Relaxed point defects in MgCd3O4 (P-43m)

Each is one defect in a periodic cell, named by the atoms that it adds and removes. Nearby atoms may have rearranged, and its site needn't be the most stable one. Unless it was free, the lattice is the bulk crystal's, which may come from another functional.

One interstitial N atom (Cd24Mg8NO32, atomic moments summing to 1 μB), loosely relaxed in r2SCAN:
65
Lattice="9.8754 0 0 0 9.8754 0 0 0 9.8754" pbc="T T T"
Cd 7.39 7.388 0.011
O 3.713 3.893 1.03
O 6.07 1.15 1.119
O 1.035 1.182 1.064
O 8.702 3.821 1.092
O 1.092 6.115 1.097
O 6.044 6.051 1.123
O 3.827 8.722 1.138
O 8.712 8.755 1.115
Cd 5.142 2.775 2.165
Cd 2.254 9.704 2.206
Cd 9.801 2.481 2.438
Cd 2.408 4.969 2.429
Cd 7.436 4.983 2.448
Cd 9.847 7.431 2.447
Cd 4.936 7.369 2.482
Cd 7.384 9.872 2.459
N 3.264 1.6 3.352
O 0.994 3.904 3.724
O 8.717 1.134 3.789
O 6.085 3.82 3.784
O 3.766 6.043 3.782
O 8.713 6.133 3.773
O 6.109 8.681 3.8
O 1.151 8.756 3.789
O 4.265 1.196 4.035
Mg 9.874 0.014 4.918
Cd 7.379 2.456 4.932
Mg 4.924 4.935 4.921
Mg 9.797 5.003 4.923
Cd 2.463 7.394 4.924
Cd 7.431 7.385 4.994
Cd 2.185 2.764 5.098
Mg 5.151 9.679 5.138
O 8.701 3.821 6.04
O 1.13 6.063 6.048
O 1.124 1.161 6.06
O 3.797 3.794 6.066
O 6.048 6.068 6.062
O 3.78 8.718 6.088
O 8.785 8.729 6.064
O 6.153 1.102 6.158
Cd 2.45 0.015 7.393
Cd 4.915 2.434 7.393
Cd 9.821 2.5 7.389
Cd 7.376 4.927 7.403
Cd 2.456 4.959 7.411
Cd 0.027 7.389 7.411
Cd 4.955 7.402 7.415
Cd 7.472 9.794 7.452
O 8.729 1.16 8.71
O 1.097 3.827 8.702
O 6.023 3.798 8.719
O 3.772 6.115 8.699
O 8.704 6.089 8.707
O 1.127 8.76 8.733
O 3.771 1.134 8.751
O 6.065 8.734 8.752
Mg 9.821 0.005 9.827
Cd 2.414 2.483 9.83
Cd 7.406 2.486 9.806
Mg 4.906 4.989 9.803
Mg 9.844 4.96 9.843
Cd 2.454 7.408 9.845
Mg 4.931 0.006 9.866

One interstitial N atom (Cd24Mg8NO32, charge +2, atomic moments summing to 0.8 μB), loosely relaxed in r2SCAN:
65
Lattice="9.8754 0 0 0 9.8754 0 0 0 9.8754" pbc="T T T"
Mg 4.932 0.02 0.021
Cd 7.352 2.447 0.021
Mg 4.964 4.907 0.022
O 1.097 1.141 1.039
O 1.112 6.172 0.957
O 8.726 8.755 1.031
O 3.801 3.737 1.131
O 8.711 3.796 1.092
O 6.003 1.175 1.202
O 6.07 6.063 1.159
O 3.789 8.787 1.194
Cd 2.465 5.076 2.21
Cd 9.738 7.307 2.34
Cd 2.223 9.71 2.331
Cd 0.016 2.469 2.401
Cd 7.416 9.856 2.395
Cd 4.897 2.485 2.531
Cd 7.366 4.865 2.455
Cd 4.929 7.385 2.475
O 0.952 4.071 3.574
O 8.804 1.086 3.721
O 1.096 8.492 3.717
O 6.015 8.814 3.746
O 6.081 3.721 3.849
O 3.805 5.924 3.759
O 8.567 6.152 3.759
N 2.358 1.241 4.241
O 3.709 1.335 4.398
Mg 0.04 9.755 4.759
Cd 7.442 2.339 4.887
Cd 2.435 3.618 4.918
Mg 9.696 5.045 4.87
Cd 2.481 7.279 4.894
Cd 7.41 7.578 4.92
Mg 5.097 5.012 4.953
Mg 4.982 9.778 5.073
O 1.702 0.951 5.405
O 8.721 3.762 5.992
O 1.15 5.929 6.045
O 6.129 1.08 6.101
O 6.183 6.175 6.062
O 3.819 8.571 6.052
O 8.848 8.802 6.068
O 3.945 4.02 6.239
Cd 2.603 9.835 7.328
Cd 4.98 2.445 7.362
Cd 7.378 4.916 7.376
Cd 0.032 7.361 7.352
Cd 7.442 9.812 7.43
Cd 9.727 2.67 7.51
Cd 5.007 7.364 7.462
Cd 2.487 5.071 7.596
O 1.148 8.825 8.581
O 3.824 1.119 8.682
O 8.729 1.196 8.676
O 6.076 3.789 8.721
O 8.73 6.065 8.662
O 1.162 3.798 8.765
O 6.078 8.759 8.772
O 3.846 6.143 8.858
Mg 9.853 0.017 9.765
Cd 2.5 2.413 9.834
Mg 9.833 4.948 9.841
Cd 7.389 7.355 9.847
Cd 2.467 7.555 9.805

One interstitial N atom (Cd48Mg16NO64, charge +1, atomic moments summing to 1.5 μB), loosely relaxed in r2SCAN:
129
Lattice="9.8754 9.8754 0 9.8754 0 -9.8754 0 9.8754 -9.8754" pbc="T T T"
O 10.929 11.051 -18.683
O 13.643 13.73 -18.667
O 15.939 15.94 -18.607
O 18.612 18.61 -18.62
Cd 17.331 14.87 -17.286
N 13.066 11.236 -16.172
O 8.746 11.013 -15.95
O 14.302 11.036 -15.959
O 10.926 13.749 -15.989
O 15.949 18.612 -15.952
O 10.985 8.706 -15.939
O 15.994 13.708 -15.939
O 13.671 15.933 -15.949
O 18.616 15.963 -15.919
Mg 9.886 4.944 -14.803
Cd 7.39 7.414 -14.795
Mg 9.866 9.872 -14.807
Mg 14.816 14.814 -14.812
Cd 12.075 12.594 -14.592
O 11.019 6.089 -13.676
O 8.735 8.737 -13.675
O 13.69 8.753 -13.688
O 6.076 11.016 -13.673
O 8.736 13.684 -13.672
O 13.686 13.668 -13.665
O 18.621 13.693 -13.671
O 11.024 15.94 -13.676
O 15.943 15.944 -13.672
O 13.674 18.615 -13.678
O 10.984 11.004 -13.64
O 16.036 11.011 -13.606
Cd 4.948 7.417 -12.354
Cd 7.391 9.857 -12.351
Cd 7.406 4.94 -12.34
Cd 9.873 7.407 -12.344
Cd 14.8 7.395 -12.331
Cd 12.353 9.871 -12.337
Cd 14.829 12.33 -12.33
Cd 9.834 12.356 -12.308
Cd 7.399 14.807 -12.33
Cd 12.355 14.841 -12.316
Cd 9.901 17.268 -12.33
O 11.005 3.81 -11.015
O 8.736 6.079 -11.017
O 13.643 6.094 -11.03
O 6.066 8.737 -11.005
O 11.015 8.742 -11.023
O 15.942 8.722 -11.005
O 3.795 11.011 -10.997
O 8.739 10.983 -11.023
O 13.679 11.007 -11.01
O 18.605 11.046 -11.018
O 6.061 13.671 -11.001
O 11.02 13.676 -11.013
O 15.941 13.683 -11.018
O 8.739 15.947 -11.009
O 13.697 15.954 -11.015
O 11.022 18.616 -11
Cd 12.328 2.475 -9.894
Mg 4.941 4.936 -9.871
Mg 9.869 4.945 -9.88
Mg 14.798 4.985 -9.92
Cd 7.407 7.403 -9.88
Cd 12.331 7.419 -9.869
Mg 4.94 9.877 -9.875
Mg 9.884 9.869 -9.877
Mg 14.813 9.87 -9.866
Mg 19.704 9.876 -9.92
Cd 7.453 12.35 -9.932
Cd 12.35 12.339 -9.869
Cd 17.264 12.356 -9.877
Mg 9.884 14.814 -9.873
Cd 7.4 17.268 -9.871
Cd 12.354 17.255 -9.905
O 8.719 3.816 -8.754
O 8.743 8.735 -8.754
O 6.116 11.004 -8.767
O 6.068 6.081 -8.744
O 11.005 6.081 -8.746
O 3.811 8.727 -8.731
O 13.672 8.738 -8.732
O 11.008 11.017 -8.738
O 15.952 11.009 -8.735
O 8.738 13.678 -8.74
O 13.677 13.675 -8.737
O 11.021 15.954 -8.735
Cd 2.204 9.654 -7.654
Cd 5.224 12.626 -7.685
Cd 7.406 0.001 -7.404
Cd 4.939 2.466 -7.403
Cd 9.837 2.486 -7.424
Cd 2.474 4.929 -7.401
Cd 7.39 4.937 -7.416
Cd 12.327 4.955 -7.413
Cd 4.953 7.391 -7.392
Cd 9.878 7.415 -7.417
Cd 14.801 7.409 -7.399
Cd 7.43 9.86 -7.413
Cd 12.339 9.88 -7.404
Cd 9.872 12.341 -7.403
Cd 9.835 17.248 -7.416
O 6.075 3.8 -6.069
O 3.803 6.072 -6.069
O 8.728 6.082 -6.107
O 6.155 8.671 -6.071
O 11.009 8.737 -6.073
O 8.734 11.008 -6.071
O 13.673 11.013 -6.075
O 11.005 13.679 -6.077
Mg 4.937 0.004 -4.939
Cd 7.407 2.467 -4.941
Mg 4.937 4.931 -4.93
Mg 9.828 4.986 -4.936
Cd 7.457 7.349 -4.897
Cd 2.479 7.4 -4.934
Cd 12.348 7.412 -4.947
Mg 9.875 9.871 -4.931
Cd 12.338 12.342 -4.946
Cd 7.433 12.352 -4.923
Mg 5.191 9.707 -4.764
O 3.796 3.793 -3.8
O 6.066 6.069 -3.781
O 8.758 8.72 -3.783
O 11.01 11.012 -3.797
Cd 2.472 0.006 -2.474
Cd 0.005 2.48 -2.476
Cd 4.925 2.461 -2.471
Cd 2.456 4.929 -2.48
Cd 7.459 9.834 -2.41

One interstitial Co atom (Cd24CoMg8O32, charge +3, atomic moments summing to 3.8 μB), loosely relaxed in r2SCAN:
65
Lattice="9.8754 0 0 0 9.8754 0 0 0 9.8754" pbc="T T T"
Co 2.469 0 0.004
Mg 5 4.94 0.001
Mg 9.81 4.939 0.004
Mg 5.094 9.873 -0.001
O 1.305 1.043 1.042
O 3.631 8.831 1.043
O 8.745 3.766 1.146
O 6.067 6.11 1.145
O 6.09 1.151 1.151
O 3.855 3.862 1.189
O 1.088 6.012 1.19
O 8.726 8.72 1.153
Cd 4.986 2.486 2.485
Cd 9.852 2.49 2.491
Cd 2.472 4.934 2.541
Cd 7.404 4.935 2.471
Cd 4.97 7.387 2.494
Cd 9.833 7.385 2.486
Cd 7.41 9.874 2.481
Cd 2.467 9.872 2.826
O 8.745 1.146 3.768
O 1.113 3.799 3.796
O 6.093 3.805 3.803
O 3.823 6.083 3.794
O 8.715 6.072 3.8
O 6.07 8.734 3.77
O 3.855 1.19 3.862
O 1.078 8.686 3.867
Mg 5.001 0.001 4.939
Mg 9.811 0.004 4.94
Cd 2.473 2.543 4.933
Cd 7.404 2.473 4.935
Mg 4.971 4.939 4.939
Mg 9.839 4.939 4.938
Cd 2.464 7.332 4.935
Cd 7.411 7.405 4.935
O 1.089 1.192 6.009
O 3.853 8.681 6.006
O 6.068 1.145 6.109
O 3.825 3.793 6.083
O 8.714 3.802 6.071
O 1.11 6.082 6.084
O 6.105 6.07 6.07
O 8.747 8.731 6.11
Cd 2.475 -0.001 7.054
Cd 2.465 4.933 7.332
Cd 4.971 2.492 7.388
Cd 9.834 2.487 7.383
Cd 7.41 4.936 7.406
Cd 4.985 7.384 7.38
Cd 9.851 7.39 7.391
Cd 7.405 9.874 7.393
O 8.727 1.154 8.718
O 6.069 3.77 8.735
O 1.078 3.865 8.686
O 3.856 6.009 8.678
O 8.745 6.109 8.732
O 6.084 8.721 8.719
O 3.631 1.042 8.834
O 1.306 8.834 8.835
Mg 9.717 0 9.874
Cd 7.41 2.48 9.874
Cd 2.467 2.825 9.871
Cd 2.474 7.05 9.871
Cd 7.404 7.394 9.874

One interstitial Co atom (Cd24CoMg8O32, charge +1, atomic moments summing to 2.3 μB), relaxed in r2SCAN:
65
Lattice="9.8754 0 0 0 9.8754 0 0 0 9.8754" pbc="T T T"
Co 2.47 9.864 0.055
O 1.198 1.068 1.062
O 6.064 6.089 1.149
O 3.753 8.799 1.067
O 6.115 1.161 1.151
O 8.758 3.779 1.152
O 3.832 3.858 1.17
O 1.099 6.026 1.171
O 8.693 8.722 1.15
Cd 7.403 0.002 2.501
Cd 0.005 2.46 2.475
Cd 4.97 2.49 2.464
Cd 2.463 4.938 2.525
Cd 7.412 4.935 2.47
Cd 4.942 7.4 2.479
Cd 9.84 7.398 2.466
Cd 2.48 9.868 2.763
O 8.742 1.147 3.789
O 3.855 1.189 3.849
O 1.113 3.798 3.8
O 6.087 3.805 3.795
O 3.815 6.076 3.802
O 8.727 6.077 3.794
O 1.088 8.693 3.848
O 6.068 8.726 3.788
Mg 4.985 0.002 4.94
Cd 2.477 2.531 4.936
Cd 7.395 2.474 4.936
Mg 4.966 4.935 4.938
Mg 9.845 4.941 4.936
Cd 2.458 7.348 4.942
Cd 7.417 7.403 4.94
Mg 9.831 9.874 4.939
O 1.105 1.179 6.012
O 3.829 8.705 6.013
O 6.06 1.15 6.1
O 3.832 3.79 6.086
O 8.714 3.806 6.066
O 1.107 6.078 6.086
O 6.093 6.074 6.067
O 8.759 8.721 6.099
Cd 2.464 0.002 7.162
Cd 2.471 4.936 7.344
Cd 7.414 0.002 7.369
Cd 4.93 2.456 7.424
Cd 9.849 2.486 7.376
Cd 7.4 4.937 7.403
Cd 0.008 7.41 7.427
Cd 4.967 7.403 7.377
O 8.709 1.166 8.704
O 6.063 3.777 8.729
O 1.093 3.855 8.689
O 3.851 6.023 8.683
O 8.742 6.09 8.729
O 6.112 8.718 8.704
O 3.717 1.048 8.825
O 1.213 8.822 8.819
Mg 9.702 0.006 9.869
Cd 7.418 2.503 9.872
Cd 2.46 2.73 9.868
Mg 4.983 4.938 9.871
Mg 9.831 4.937 9.873
Cd 2.481 7.136 9.869
Cd 7.398 7.375 9.871
Mg 5.114 9.872 9.87

One interstitial Co atom (Cd24CoMg8O32, charge +2, atomic moments summing to 2.9 μB), relaxed in r2SCAN:
65
Lattice="9.8754 0 0 0 9.8754 0 0 0 9.8754" pbc="T T T"
Co 2.465 0.015 0.01
Mg 9.7 0.001 0.002
Mg 4.978 4.94 0.002
Mg 9.834 4.94 0.001
O 1.203 1.064 1.067
O 8.75 3.783 1.149
O 3.732 8.811 1.062
O 6.116 1.158 1.158
O 3.838 3.845 1.181
O 1.106 6.028 1.177
O 6.063 6.093 1.151
O 8.697 8.712 1.16
Cd 7.41 0 2.503
Cd 0.003 2.467 2.464
Cd 4.975 2.476 2.479
Cd 2.469 4.935 2.527
Cd 7.405 4.933 2.474
Cd 4.947 7.411 2.468
Cd 9.844 7.392 2.477
Cd 2.474 9.862 2.738
O 3.837 1.179 3.849
O 8.75 1.153 3.783
O 1.113 3.798 3.795
O 6.084 3.802 3.802
O 3.821 6.084 3.79
O 8.722 6.073 3.798
O 6.065 8.73 3.785
O 1.095 8.694 3.851
Mg 4.981 0.002 4.94
Mg 9.832 0.002 4.938
Cd 2.468 2.529 4.934
Cd 7.406 2.476 4.935
Mg 4.961 4.938 4.938
Mg 9.845 4.94 4.94
Cd 2.466 7.345 4.936
Cd 7.408 7.4 4.935
O 1.105 1.178 6.025
O 3.839 8.691 6.022
O 6.065 1.152 6.093
O 3.82 3.792 6.084
O 8.723 3.799 6.076
O 1.113 6.085 6.086
O 6.094 6.071 6.072
O 8.75 8.724 6.093
Cd 2.473 9.871 7.145
Cd 2.466 4.937 7.347
Cd 4.946 2.47 7.41
Cd 9.844 2.476 7.391
Cd 7.409 4.936 7.402
Cd -0.001 7.414 7.413
Cd 4.974 7.391 7.391
Cd 7.405 9.873 7.37
O 8.699 1.158 8.712
O 1.096 3.848 8.696
O 6.063 3.786 8.73
O 3.836 6.024 8.693
O 8.75 6.094 8.726
O 6.113 8.714 8.714
O 3.733 1.06 8.806
O 1.211 8.817 8.815
Cd 7.409 2.502 9.873
Cd 2.474 2.737 9.864
Cd 2.474 7.152 9.873
Cd 7.405 7.37 9.874
Mg 5.109 9.874 9.873
